Relaxed structures from a DFT study of Mg on Ga's site at the perfect basal screw dislocation in GaN (P63mc)

They can include metastable forms and reference structures, such as a clean host or a free molecule. Learned potentials proposed many of the starting structures, and made any amorphous part.

The defect in the dipole's cell (Ga287MgN288, charge -1), relaxed in r2SCAN:
576
Lattice="16.6421 -15.5336 1.5917 16.5744 15.5336 -1.592 0 0 12.7345" pbc="T T T"
N 23.261 7.459 -0.68
Ga 10.364 8.083 -0.625
N 12.205 7.449 -0.473
Ga 21.43 8.091 -0.514
N 21.432 10.048 -0.494
Ga 12.207 10.671 -0.487
N 21.427 4.874 -0.4
Ga 12.219 5.499 -0.415
N 17.735 7.459 -0.406
Ga 15.897 8.091 -0.397
N 15.898 10.041 -0.401
Ga 17.737 10.679 -0.397
N 15.902 4.865 -0.311
Ga 17.741 5.507 -0.321
N 17.733 12.631 -0.323
Ga 15.893 13.267 -0.299
N 12.203 2.261 -0.181
Ga 21.384 2.914 -0.207
N 17.719 2.275 -0.129
Ga 15.892 2.915 -0.142
N 15.926 -0.318 0.14
Ga 17.758 0.329 0.118
N 21.421 -0.343 0.218
Ga 12.241 0.316 0.183
N 3.862 2.273 0.207
Ga 29.743 2.913 0.181
N 17.769 -2.904 0.326
Ga 15.932 -2.267 0.3
Ga 23.225 0.348 0.301
N 25.984 2.26 0.297
N 12.247 -2.918 0.39
Ga 21.455 -2.278 0.425
N 10.43 -0.326 0.378
Ga 10.413 -2.272 0.531
N 23.296 -2.895 0.635
Ga 7.61 2.901 0.561
N 7.613 4.851 0.611
Ga 26.047 5.478 0.608
N 10.407 -5.496 0.652
Ga 23.309 -4.845 0.658
N 27.011 -5.501 0.942
Ga 6.701 -4.855 0.936
Ga 24.201 8.082 0.883
N 6.69 -2.895 0.964
N 24.218 4.851 0.984
Ga 9.443 5.489 0.965
N 9.43 7.441 0.953
Ga 27.014 -2.261 1.061
Ga 24.183 2.895 1.06
N 20.496 7.463 1.094
Ga 13.133 8.088 1.126
N 13.135 10.035 1.111
Ga 20.504 10.678 1.113
N 28.85 -2.917 1.203
Ga 4.854 -2.274 1.174
N 27.03 -0.318 1.217
N 9.392 2.246 1.244
N 13.145 4.859 1.2
Ga 20.503 5.51 1.188
N 14.972 7.454 1.194
Ga 18.66 8.094 1.179
N 18.662 10.046 1.187
Ga 14.973 10.676 1.192
Ga 6.645 0.347 1.316
N 18.659 4.874 1.279
Ga 14.981 5.503 1.267
N 14.972 12.625 1.277
Ga 18.658 13.267 1.276
N 4.839 -0.321 1.389
Ga 28.841 0.32 1.407
N 20.438 2.27 1.422
Ga 13.134 2.911 1.401
Ga 18.632 2.922 1.449
N 32.537 -0.318 1.453
Ga 1.147 0.328 1.479
N 14.965 2.271 1.465
N 15.006 -13.263 1.718
Ga 18.681 -12.613 1.749
N 18.675 -0.319 1.74
Ga 15.001 0.322 1.715
N 13.175 -0.324 1.79
Ga 20.502 0.337 1.759
N 28.807 2.265 1.76
Ga 4.796 2.925 1.838
N 18.7 -10.662 1.909
Ga 15.015 -10.031 1.914
N 15.009 -2.909 1.908
Ga 18.691 -2.266 1.912
Ga 26.971 2.907 1.906
N 13.184 -10.673 1.976
Ga 20.536 -10.021 1.997
N 15.012 -8.08 1.99
Ga 18.696 -7.439 2.007
N 18.698 -5.49 2
Ga 15.01 -4.859 1.993
N 20.526 -2.908 2.02
Ga 13.171 -2.273 1.955
N 24.288 -0.316 2.042
Ga 9.446 0.316 1.961
N 6.591 2.24 2.024
N 20.536 -8.074 2.096
Ga 13.169 -7.449 2.055
N 13.174 -5.499 2.073
Ga 20.539 -4.856 2.076
N 9.465 -8.094 2.226
N 9.464 -2.906 2.165
Ga 24.245 -2.252 2.24
N 26.997 4.851 2.164
Ga 6.664 5.489 2.192
Ga 24.236 -7.447 2.303
N 24.242 -5.495 2.272
Ga 9.472 -4.859 2.256
N 7.635 -5.491 2.509
Ga 26.079 -4.854 2.52
Ga 7.64 -2.26 2.545
N 23.267 7.444 2.498
N 26.07 -2.907 2.613
N 10.387 4.849 2.598
Ga 23.273 5.484 2.585
Ga 10.364 8.084 2.559
N 12.205 7.449 2.71
Ga 21.432 8.088 2.669
N 21.435 10.045 2.689
Ga 12.208 10.671 2.697
N 3.921 -2.901 2.766
Ga 29.774 -2.269 2.82
N 7.687 -0.314 2.757
Ga 26.045 0.325 2.82
N 23.192 2.243 2.805
Ga 10.377 2.906 2.834
N 21.427 4.876 2.781
Ga 12.219 5.5 2.768
N 17.734 7.46 2.779
Ga 15.896 8.092 2.786
N 15.898 10.042 2.782
Ga 17.737 10.68 2.787
N 15.901 4.866 2.873
Ga 17.74 5.509 2.864
N 17.734 12.631 2.86
Ga 15.894 13.267 2.884
N 2.079 -0.316 3.044
N 29.782 -0.321 2.983
Ga 3.902 0.337 3.03
N 12.202 2.261 3.002
Ga 15.887 2.916 3.046
Ga 21.398 2.921 2.958
Ga 31.605 0.323 3.061
N 17.712 2.275 3.063
N 17.76 -13.259 3.318
Ga 15.927 -12.618 3.323
N 15.924 -0.318 3.326
Ga 17.754 0.329 3.306
N 21.44 -0.321 3.4
Ga 12.241 0.316 3.366
N 3.863 2.273 3.389
Ga 29.738 2.913 3.361
N 15.942 -10.668 3.492
Ga 17.775 -10.025 3.506
N 17.767 -2.904 3.513
Ga 15.93 -2.268 3.485
Ga 23.25 0.355 3.484
N 26.001 2.253 3.509
N 21.465 -10.658 3.59
Ga 12.25 -10.036 3.59
N 17.774 -8.076 3.592
Ga 15.932 -7.442 3.581
N 15.935 -5.492 3.586
Ga 17.774 -4.853 3.584
N 12.246 -2.919 3.573
Ga 21.462 -2.268 3.609
N 10.429 -0.325 3.562
N 12.242 -8.083 3.654
Ga 21.467 -7.441 3.703
N 21.47 -5.491 3.684
Ga 12.244 -4.868 3.67
Ga 10.413 -2.271 3.716
Ga 7.61 2.902 3.745
Ga 10.397 -7.456 3.803
N 10.405 -5.5 3.834
Ga 23.309 -4.846 3.843
N 23.297 -2.895 3.822
N 7.613 4.851 3.795
Ga 26.051 5.486 3.801
N 23.303 -8.092 3.873
N 27.011 -5.5 4.125
Ga 6.701 -4.852 4.121
N 6.69 -2.894 4.148
Ga 9.443 5.489 4.149
N 9.43 7.441 4.136
Ga 24.201 8.08 4.067
Ga 27.017 -2.263 4.246
N 24.224 4.858 4.169
Ga 24.216 2.905 4.255
N 20.498 7.462 4.276
Ga 13.133 8.087 4.309
N 13.136 10.035 4.294
Ga 20.504 10.677 4.297
N 28.852 -2.917 4.386
Ga 4.854 -2.273 4.358
N 27.035 -0.322 4.4
N 9.392 2.247 4.428
N 13.144 4.859 4.384
Ga 20.503 5.51 4.375
N 14.972 7.454 4.378
Ga 18.661 8.094 4.363
N 18.662 10.046 4.37
Ga 14.973 10.676 4.376
Ga 6.645 0.347 4.5
N 18.662 4.873 4.461
Ga 14.98 5.503 4.451
N 14.975 12.625 4.46
Ga 18.657 13.267 4.46
N 4.838 -0.32 4.573
N 32.539 -0.317 4.634
Ga 28.845 0.32 4.592
N 20.464 2.276 4.591
Ga 13.132 2.912 4.585
Ga 18.645 2.921 4.629
Ga 1.149 0.328 4.661
N 14.962 2.27 4.651
N 15.003 -13.262 4.898
Ga 18.682 -12.612 4.931
N 18.683 -0.315 4.922
Ga 14.999 0.322 4.9
Ga 20.512 0.342 4.945
N 28.819 2.265 4.944
N 13.174 -0.324 4.974
Ga 4.795 2.925 5.021
N 18.701 -10.662 5.091
Ga 15.015 -10.031 5.097
N 15.008 -2.909 5.093
Ga 13.171 -2.274 5.139
Ga 18.694 -2.263 5.096
Ga 9.445 0.317 5.145
Ga 26.987 2.908 5.107
N 13.183 -10.672 5.158
Ga 20.536 -10.021 5.181
N 15.011 -8.079 5.173
Ga 13.168 -7.448 5.239
Ga 18.697 -7.437 5.191
N 18.7 -5.488 5.184
Ga 15.01 -4.858 5.176
N 20.53 -2.901 5.203
N 24.29 -0.308 5.221
N 6.59 2.24 5.208
N 20.536 -8.074 5.279
N 13.173 -5.498 5.256
Ga 20.541 -4.851 5.259
N 9.463 -2.907 5.348
N 27.001 4.854 5.35
N 9.466 -8.09 5.411
Ga 9.472 -4.861 5.439
Ga 24.246 -2.247 5.425
Ga 6.664 5.489 5.376
Ga 24.236 -7.448 5.487
N 24.242 -5.496 5.456
N 7.634 -5.494 5.691
Ga 26.079 -4.854 5.704
Ga 7.64 -2.259 5.729
N 23.268 7.445 5.68
Ga 10.364 8.083 5.742
N 26.071 -2.907 5.797
N 10.387 4.849 5.782
Ga 23.276 5.484 5.778
N 3.921 -2.902 5.949
N 7.687 -0.314 5.94
N 12.205 7.449 5.894
Ga 21.432 8.088 5.853
N 21.435 10.045 5.872
Ga 12.209 10.67 5.88
Ga 29.777 -2.27 6.004
Ga 26.054 0.329 6.006
N 23.21 2.255 5.958
Ga 10.377 2.906 6.018
N 21.429 4.879 5.965
Ga 12.219 5.5 5.952
Ga 17.74 5.509 6.047
N 17.734 7.46 5.961
Ga 15.896 8.092 5.97
N 15.898 10.042 5.966
Ga 17.737 10.68 5.971
N 17.734 12.631 6.044
Ga 21.411 2.925 6.141
N 15.901 4.866 6.056
Ga 15.894 13.267 6.068
N 2.078 -0.316 6.228
N 29.79 -0.323 6.164
Ga 3.901 0.338 6.213
Ga 31.61 0.324 6.244
N 12.201 2.261 6.187
N 17.717 2.276 6.24
Ga 15.89 2.916 6.227
N 17.763 -13.259 6.499
Ga 15.93 -12.617 6.502
N 15.927 -0.317 6.508
Ga 17.758 0.331 6.489
Ga 29.758 2.916 6.54
N 21.45 -0.314 6.583
Ga 12.24 0.316 6.55
N 3.862 2.274 6.573
N 15.943 -10.667 6.674
Ga 17.776 -10.024 6.689
N 17.769 -2.902 6.696
Ga 15.931 -2.267 6.668
N 10.429 -0.325 6.746
Ga 23.261 0.368 6.674
N 26.009 2.251 6.686
N 21.465 -10.659 6.774
Ga 12.253 -10.033 6.776
N 12.243 -8.081 6.838
N 17.774 -8.075 6.775
Ga 15.933 -7.441 6.764
N 15.936 -5.491 6.769
Ga 17.775 -4.851 6.767
N 12.246 -2.918 6.757
Ga 21.466 -2.262 6.794
Ga 21.467 -7.441 6.886
N 21.471 -5.491 6.866
Ga 12.244 -4.867 6.854
Ga 10.413 -2.271 6.899
Ga 7.609 2.901 6.929
Ga 10.398 -7.454 6.991
N 10.406 -5.498 7.017
Ga 23.31 -4.845 7.026
N 23.299 -2.896 7.004
N 7.613 4.851 6.978
Ga 26.05 5.484 6.99
N 23.303 -8.093 7.057
N 27.012 -5.502 7.308
Ga 6.701 -4.851 7.305
N 6.69 -2.893 7.331
Ga 9.443 5.489 7.333
N 9.43 7.44 7.32
Ga 24.201 8.084 7.25
Ga 27.021 -2.264 7.43
N 24.225 4.855 7.353
Ga 4.853 -2.273 7.541
Ga 24.214 2.894 7.465
N 20.496 7.463 7.458
Ga 13.133 8.086 7.493
Ga 18.661 8.094 7.546
N 13.136 10.033 7.478
Ga 20.504 10.678 7.481
N 28.856 -2.92 7.569
N 27.05 -0.328 7.577
N 9.392 2.246 7.612
N 13.145 4.859 7.567
N 18.66 4.876 7.644
Ga 14.981 5.503 7.635
Ga 20.504 5.51 7.561
N 14.973 7.453 7.562
N 18.661 10.046 7.554
Ga 14.973 10.676 7.559
N 14.974 12.625 7.644
Ga 18.657 13.267 7.644
Ga 6.645 0.348 7.684
N 4.838 -0.32 7.756
N 32.538 -0.318 7.82
Ga 1.148 0.328 7.846
Ga 28.855 0.322 7.771
N 14.965 2.271 7.833
N 20.458 2.282 7.765
Ga 13.134 2.912 7.768
Ga 18.647 2.925 7.809
N 15.017 -13.262 8.078
Ga 18.681 -12.612 8.114
N 18.687 -0.314 8.104
Ga 15 0.322 8.082
Ga 20.517 0.351 8.127
N 28.851 2.265 8.112
N 13.175 -0.323 8.157
Ga 4.795 2.925 8.205
N 13.189 -10.669 8.34
N 18.7 -10.662 8.275
Ga 15.019 -10.029 8.28
N 15.009 -2.908 8.275
Ga 13.171 -2.273 8.322
Ga 18.697 -2.262 8.279
Ga 9.445 0.316 8.329
Ga 27.016 2.902 8.279
Ga 20.536 -10.021 8.364
N 15.013 -8.078 8.356
Ga 13.17 -7.447 8.423
Ga 18.697 -7.437 8.374
N 13.174 -5.497 8.439
N 18.7 -5.488 8.367
Ga 15.011 -4.858 8.36
Ga 20.541 -4.85 8.442
N 20.532 -2.902 8.384
N 24.312 -0.321 8.392
N 6.59 2.24 8.392
N 20.536 -8.074 8.462
N 9.463 -2.905 8.531
N 27.009 4.857 8.531
N 9.466 -8.088 8.594
N 24.243 -5.496 8.639
Ga 9.473 -4.858 8.622
Ga 24.253 -2.249 8.607
Ga 6.664 5.488 8.56
Ga 24.236 -7.448 8.671
N 7.636 -5.489 8.873
Ga 26.081 -4.856 8.887
Ga 7.64 -2.26 8.913
N 23.263 7.46 8.855
Ga 10.364 8.083 8.926
N 26.076 -2.913 8.98
N 10.387 4.849 8.965
Ga 23.283 5.491 8.97
Ga 21.432 8.091 9.035
N 3.92 -2.901 9.132
N 7.687 -0.314 9.124
N 23.191 2.22 9.086
N 21.427 4.881 9.146
Ga 12.219 5.499 9.135
N 12.205 7.449 9.078
N 17.735 7.46 9.145
N 15.898 10.041 9.15
N 21.432 10.048 9.056
Ga 12.208 10.669 9.064
Ga 29.775 -2.27 9.189
Ga 26.08 0.342 9.181
Ga 10.377 2.906 9.201
N 15.902 4.866 9.24
Ga 17.741 5.508 9.231
Ga 15.897 8.091 9.154
Ga 17.737 10.679 9.155
N 17.733 12.631 9.228
Ga 21.436 2.923 9.313
Ga 15.893 13.266 9.252
N 2.078 -0.316 9.413
N 29.786 -0.324 9.353
Ga 3.901 0.337 9.398
Ga 31.607 0.322 9.43
N 12.202 2.261 9.37
N 17.719 2.276 9.422
Ga 15.892 2.916 9.41
N 17.763 -13.259 9.684
Ga 15.93 -12.618 9.689
N 15.927 -0.317 9.691
Ga 12.24 0.316 9.734
Ga 17.76 0.33 9.67
Ga 29.751 2.91 9.727
N 21.451 -0.319 9.763
Ga 23.259 0.389 9.809
N 26.088 2.222 9.813
N 3.862 2.273 9.757
N 15.943 -10.668 9.859
Ga 17.776 -10.025 9.873
Ga 15.933 -7.442 9.949
Ga 17.775 -4.852 9.95
N 12.247 -2.917 9.94
N 17.769 -2.903 9.877
Ga 15.932 -2.267 9.851
N 10.429 -0.326 9.929
N 21.464 -10.659 9.958
Ga 12.254 -10.033 9.958
N 12.247 -8.079 10.02
N 17.774 -8.076 9.959
N 15.936 -5.492 9.953
N 21.471 -5.492 10.048
Ga 12.245 -4.866 10.037
Ga 21.468 -2.263 9.975
Ga 21.467 -7.442 10.069
Ga 10.413 -2.272 10.083
Ga 7.61 2.901 10.112
N 23.303 -8.093 10.24
Ga 10.401 -7.451 10.173
N 10.407 -5.495 10.199
Ga 23.31 -4.845 10.209
N 23.301 -2.896 10.186
N 7.613 4.85 10.162
Ga 26.033 5.49 10.168
Ga 24.202 8.071 10.433
N 27.011 -5.502 10.494
Ga 6.701 -4.855 10.49
N 6.69 -2.895 10.515
N 24.223 4.927 10.529
Ga 9.443 5.489 10.516
N 9.43 7.44 10.504
Ga 27.017 -2.268 10.616
N 20.498 7.462 10.643
Ga 4.854 -2.274 10.725
Mg 24.252 2.874 10.682
Ga 20.506 5.505 10.741
N 14.973 7.453 10.745
Ga 13.133 8.087 10.677
Ga 18.662 8.093 10.73
N 13.136 10.034 10.663
N 18.661 10.046 10.738
Ga 14.973 10.676 10.743
Ga 20.503 10.679 10.664
N 28.854 -2.921 10.754
N 27.04 -0.337 10.778
N 9.392 2.246 10.795
N 13.145 4.859 10.751
N 18.661 4.873 10.828
Ga 14.981 5.503 10.818
N 14.973 12.624 10.829
Ga 18.657 13.267 10.827
N 4.838 -0.321 10.94
Ga 6.645 0.347 10.868
N 20.468 2.275 10.949
N 32.537 -0.318 11.005
Ga 1.147 0.328 11.03
Ga 28.844 0.316 10.961
N 14.965 2.27 11.016
Ga 13.135 2.911 10.951
Ga 18.652 2.921 10.989
N 15.013 -13.263 11.267
Ga 18.681 -12.613 11.299
N 13.175 -0.323 11.34
N 18.685 -0.316 11.286
Ga 15.001 0.322 11.265
Ga 20.517 0.341 11.306
N 28.833 2.26 11.314
Ga 4.795 2.925 11.389
Ga 26.995 2.896 11.427
N 13.187 -10.674 11.526
N 18.7 -10.662 11.459
Ga 15.017 -10.031 11.465
Ga 20.536 -10.021 11.548
N 15.013 -8.08 11.54
Ga 15.011 -4.858 11.543
N 15.01 -2.909 11.459
Ga 13.172 -2.273 11.506
Ga 18.696 -2.264 11.461
Ga 9.445 0.316 11.512
N 20.536 -8.074 11.646
Ga 13.169 -7.448 11.607
Ga 18.696 -7.439 11.558
N 13.174 -5.497 11.624
N 18.698 -5.491 11.55
Ga 20.54 -4.855 11.623
N 20.529 -2.909 11.562
N 24.287 -0.305 11.591
N 6.59 2.24 11.575
N 9.464 -2.908 11.716
N 27.003 4.845 11.711
Ga 6.664 5.489 11.744
N 9.475 -8.076 11.776
N 24.241 -5.497 11.823
Ga 9.471 -4.863 11.806
Ga 24.245 -2.242 11.788
Ga 24.235 -7.448 11.854
N 7.635 -5.495 12.058
Ga 26.078 -4.855 12.072
Ga 7.64 -2.261 12.096
N 10.388 4.849 12.149
Ga 23.279 5.489 12.116
N 26.068 -2.91 12.166
N 3.92 -2.9 12.316
N 7.687 -0.314 12.308
Ga 29.775 -2.27 12.372
Ga 26.04 0.325 12.365
N 23.122 2.19 12.424
Ga 10.377 2.906 12.385
N 29.784 -0.324 12.539
N 2.078 -0.316 12.596
Ga 3.901 0.337 12.581
Ga 31.605 0.323 12.614
N 17.761 -13.259 12.869
Ga 15.927 -12.619 12.876
N 15.942 -10.669 13.044
N 21.465 -10.659 13.141
Ga 12.25 -10.038 13.14
Ga 17.775 -10.026 13.057
N 17.774 -8.076 13.143
Ga 15.933 -7.443 13.132
N 15.936 -5.493 13.137
Ga 17.774 -4.853 13.133
N 12.245 -8.083 13.206
N 21.469 -5.491 13.233
Ga 12.245 -4.867 13.221
Ga 21.466 -7.441 13.253
N 23.303 -8.093 13.424
Ga 10.4 -7.453 13.355
